Relaxed structures: Cc Cu2SnS3(010) on F-43m GaAs(110)

1 cell of Cu2SnS3(010) on 2 of GaAs(110), with [100] along [1-1-2]; the film is strained by +4.7% and +4.3% in the plane and −3.5% along its normal. The learned potential PET-MAD placed the film on the substrate, for up to three pairs of terminations. DFT then relaxed up to 6 Å on each side of the interface, with the rest of the substrate held and the rest of the film rigid, and the same atoms of each slab alone.

The interface (24 As, 16 Cu, 24 Ga, 24 S and 8 Sn atoms), relaxed in r2SCAN+rVV10:
96
Lattice="3.9949 5.6497 0 -3.9949 5.6497 0 0 0 57.6" pbc="T T F"
As -0.008 1.229 6.577
As -0.008 6.878 6.577
Ga -2.005 8.071 7.246
Ga 1.99 8.071 7.246
Ga -0.001 0.015 8.731
Ga -0.001 5.665 8.731
As -2 4.246 8.831
As 1.995 4.246 8.831
As -0.001 1.387 10.796
As -0.001 7.037 10.796
Ga -1.998 8.46 10.828
Ga 1.997 8.46 10.828
Ga 0 0 12.81
As -1.998 4.237 12.81
As 1.997 4.237 12.81
Ga 0 5.65 12.81
As 0 1.412 14.807
Ga -1.997 2.825 14.807
Ga 1.997 2.825 14.807
As 0 7.062 14.807
Ga 0 0 16.805
As -1.998 4.237 16.805
As 1.997 4.237 16.805
Ga 0 5.65 16.805
As 0 1.412 18.802
Ga -1.997 2.825 18.802
Ga 1.997 2.825 18.802
As 0 7.062 18.802
Ga 0 0 20.8
As -1.998 4.237 20.8
As 1.997 4.237 20.8
Ga 0 5.65 20.8
As 0 1.412 22.797
Ga -1.997 2.825 22.797
Ga 1.997 2.825 22.797
As 0 7.062 22.797
As -1.998 4.249 24.778
As 1.996 4.236 24.789
Ga 0.007 5.656 24.801
Ga 3.986 5.655 24.8
Ga 1.996 8.448 26.736
As 0.015 1.418 26.803
Ga 1.994 2.881 26.823
As -0.019 7.069 26.806
As -2.001 4.291 28.695
Ga 0.107 5.6 28.771
Ga 3.882 5.603 28.771
As 1.995 4.095 28.914
Cu -2.013 8.212 30.748
Sn 2.002 8.3 30.736
S 0.067 1.197 30.762
S -0.076 6.86 30.76
S 1.993 4.108 32.477
Cu -0.01 5.31 32.525
Cu -0.005 10.972 32.569
S -2.011 4.096 32.665
S 0.078 6.866 34.304
Sn -2.117 8.195 34.313
S -0.117 1.129 34.367
Cu 2.032 8.205 34.422
Cu 0.044 11.049 36.222
S -2.107 3.962 36.259
S 2.084 4.043 36.327
Sn -0.113 5.384 36.348
S -0.021 1.282 37.975
Cu -2.022 8.162 38.115
Cu 1.975 8.162 38.058
S -0.021 6.935 38.199
S -1.908 4.044 39.845
Sn -0.113 11.027 39.828
S 1.884 3.961 39.914
Cu 0.038 5.399 39.95
S -0.109 6.787 41.791
Cu -1.954 8.224 41.754
S 0.086 1.218 41.859
Sn 1.885 8.209 41.88
S 1.976 4.106 43.508
Cu -0.023 5.337 43.59
Cu -0.024 10.987 43.648
S -2.018 4.11 43.732
S -0.113 1.136 45.446
S 0.089 6.869 45.377
Sn -2.111 8.203 45.36
Cu 2.036 8.224 45.482
S -2.108 3.995 47.28
S 2.072 4.061 47.359
Sn -0.109 5.414 47.425
Cu 0.049 11.086 47.426
S -0.022 1.444 49.069
Cu -1.998 8.221 49.235
Cu 1.959 8.29 49.193
S -0.001 7.011 49.253
Sn 0.059 10.653 50.275
Cu 0.044 5.054 50.425
S -1.874 4.045 51.04
S 1.972 4.04 51.01

The strained slab of Cc Cu2SnS3(010) alone (16 Cu, 24 S and 8 Sn atoms), relaxed in r2SCAN+rVV10:
48
Lattice="3.9949 5.6497 0 -3.9949 5.6497 0 0 0 33.6" pbc="T T F"
S 0.116 1.218 6.61
S -0.056 6.862 6.656
Cu -1.974 7.892 7.207
Sn 2.039 7.823 7.36
S 1.987 4.19 8.4
Cu -0.006 5.373 8.408
Cu -0.066 11.106 8.433
S -2.034 4.261 8.568
Sn -2.116 8.241 10.231
Cu 2.063 8.309 10.242
S 0.059 6.902 10.294
S -0.117 1.177 10.359
S -2.108 3.969 12.206
Cu 0.043 11.055 12.169
S 2.083 4.049 12.274
Sn -0.114 5.39 12.295
S -0.022 1.288 13.922
Cu 1.974 8.168 14.005
S -0.022 6.941 14.146
Cu -2.023 8.169 14.062
S -1.909 4.05 15.792
Sn -0.114 11.034 15.774
S 1.883 3.968 15.861
Cu 0.037 5.405 15.897
S -0.11 6.793 17.738
Cu -1.955 8.23 17.701
S 0.085 1.224 17.806
Sn 1.884 8.215 17.827
S 1.975 4.113 19.454
Cu -0.024 5.344 19.537
Cu -0.025 10.993 19.594
S -2.019 4.116 19.679
S 0.088 6.875 21.324
Sn -2.112 8.209 21.307
S -0.114 1.143 21.393
Cu 2.035 8.23 21.429
S -2.109 4.002 23.227
S 2.071 4.067 23.306
Sn -0.11 5.42 23.372
Cu 0.048 11.093 23.373
S -0.023 1.45 25.016
Cu 1.958 8.296 25.139
S -0.002 7.018 25.2
Cu -1.999 8.228 25.181
Sn 0.058 10.66 26.222
Cu 0.043 5.061 26.372
S 1.971 4.047 26.957
S -1.875 4.051 26.987

The interface (24 As, 16 Cu, 24 Ga, 24 S and 8 Sn atoms), relaxed in r2SCAN+rVV10:
96
Lattice="3.9949 5.6497 0 -3.9949 5.6497 0 0 0 60.48" pbc="T T F"
As -0.008 1.229 6.917
As -0.008 6.878 6.917
Ga -2.005 8.071 7.586
Ga 1.99 8.071 7.586
Ga -0.001 0.015 9.07
Ga -0.001 5.665 9.07
As -2 4.246 9.17
As 1.995 4.246 9.17
As -0.001 1.387 11.136
As -0.001 7.037 11.136
Ga -1.998 8.46 11.168
Ga 1.997 8.46 11.168
Ga 0 0 13.149
As -1.998 4.237 13.149
As 1.997 4.237 13.149
Ga 0 5.65 13.149
As 0 1.412 15.147
Ga -1.997 2.825 15.147
Ga 1.997 2.825 15.147
As 0 7.062 15.147
Ga 0 0 17.144
As -1.998 4.237 17.144
As 1.997 4.237 17.144
Ga 0 5.65 17.144
As 0 1.412 19.142
Ga -1.997 2.825 19.142
Ga 1.997 2.825 19.142
As 0 7.062 19.142
Ga 0 0 21.139
As -1.998 4.237 21.139
As 1.997 4.237 21.139
Ga 0 5.65 21.139
As 0 1.412 23.137
Ga -1.997 2.825 23.137
Ga 1.997 2.825 23.137
As 0 7.062 23.137
As -1.993 4.234 25.132
Ga 0.007 5.646 25.134
Ga 0 11.292 25.119
As 1.999 4.223 25.151
As 0.005 1.451 27.113
As -0.004 7.058 27.131
Ga 1.978 8.48 27.144
Ga 2.021 2.865 27.212
Ga -0.064 10.944 28.702
Ga 0.087 5.521 29.025
As -1.982 4.172 29.189
As 1.999 4.049 29.358
S -0.005 6.926 30.971
Cu 1.429 8.584 31.08
Sn 0.002 5.358 32.829
S 2.159 4.01 32.892
S -2.013 3.899 33.008
Cu 0.104 10.667 33.507
S -0.06 1.149 34.828
Cu 2.045 8.16 34.842
S 0.129 6.816 34.887
Sn -2.032 8.197 34.887
S -1.949 4.083 36.567
Cu 0.045 10.943 36.627
Cu 0.044 5.293 36.684
S 2.045 4.066 36.768
S 0.157 1.175 38.413
Sn 1.952 8.159 38.396
S -0.045 6.742 38.482
Cu -1.891 8.18 38.518
Cu 0.112 5.355 40.323
S 1.956 3.918 40.36
S -1.843 3.999 40.427
Sn -0.045 10.989 40.449
S 0.047 6.887 42.076
Cu -1.952 8.118 42.159
Cu 2.041 8.118 42.216
S 0.048 1.241 42.3
S 2.155 4 43.946
Sn -0.045 5.334 43.928
S -2.042 3.917 44.015
Cu 0.106 11.004 44.051
S -0.041 1.093 45.892
Cu 2.109 8.18 45.855
S 0.154 6.823 45.96
Sn -2.042 8.164 45.981
S -1.95 4.063 47.608
Cu 0.044 5.293 47.748
Cu 0.045 10.943 47.691
S 2.045 4.066 47.833
S 0.156 1.14 49.483
S -0.077 6.833 49.519
Sn 1.981 8.164 49.468
Cu -1.976 8.192 49.607
Cu 0.019 5.066 50.846
S 2.007 4.11 51.34
S -1.792 3.921 51.49
Sn 0.141 11.023 51.598
Cu 1.466 2.471 52.566
S 0.428 0.936 53.574

The strained slab of Cc Cu2SnS3(010) alone (16 Cu, 24 S and 8 Sn atoms), relaxed in r2SCAN+rVV10:
48
Lattice="3.9949 5.6497 0 -3.9949 5.6497 0 0 0 35.84" pbc="T T F"
S 0.401 6.649 6.529
Cu 1.454 8.155 7.566
Sn 0.146 5.423 8.504
S 2.219 3.974 8.615
S -1.973 4.149 8.771
Cu 0.043 10.766 9.277
Cu 2.002 8.244 10.502
S -0.082 1.228 10.596
S 0.158 6.819 10.623
Sn -2.009 8.198 10.625
S -1.946 4.107 12.296
Cu 0.053 5.311 12.41
Cu 0.054 10.961 12.353
S 2.054 4.084 12.494
S 0.166 1.193 14.14
Sn 1.961 8.177 14.122
S -0.036 6.76 14.209
Cu -1.882 8.198 14.245
Cu 0.121 5.373 16.049
S 1.965 3.936 16.086
S -1.834 4.017 16.154
Sn -0.036 11.007 16.175
S 0.056 6.905 17.802
Cu -1.943 8.136 17.885
Cu 2.05 8.136 17.942
S 0.056 1.259 18.026
S -2.034 3.935 19.741
S 2.163 4.018 19.672
Sn -0.036 5.352 19.655
Cu 0.115 11.022 19.777
S -0.032 1.111 21.618
Cu 2.118 8.198 21.581
S 0.163 6.841 21.686
Sn -2.033 8.182 21.707
S -1.942 4.081 23.334
Cu 0.054 10.961 23.418
Cu 0.053 5.311 23.474
S 2.054 4.084 23.559
S 0.165 1.158 25.209
S -0.069 6.851 25.245
Sn 1.99 8.182 25.195
Cu -1.967 8.21 25.333
Cu 0.028 5.084 26.572
S 2.016 4.128 27.066
S -1.783 3.939 27.216
Sn 0.15 11.041 27.324
Cu 1.474 2.489 28.293
S 0.437 0.954 29.3
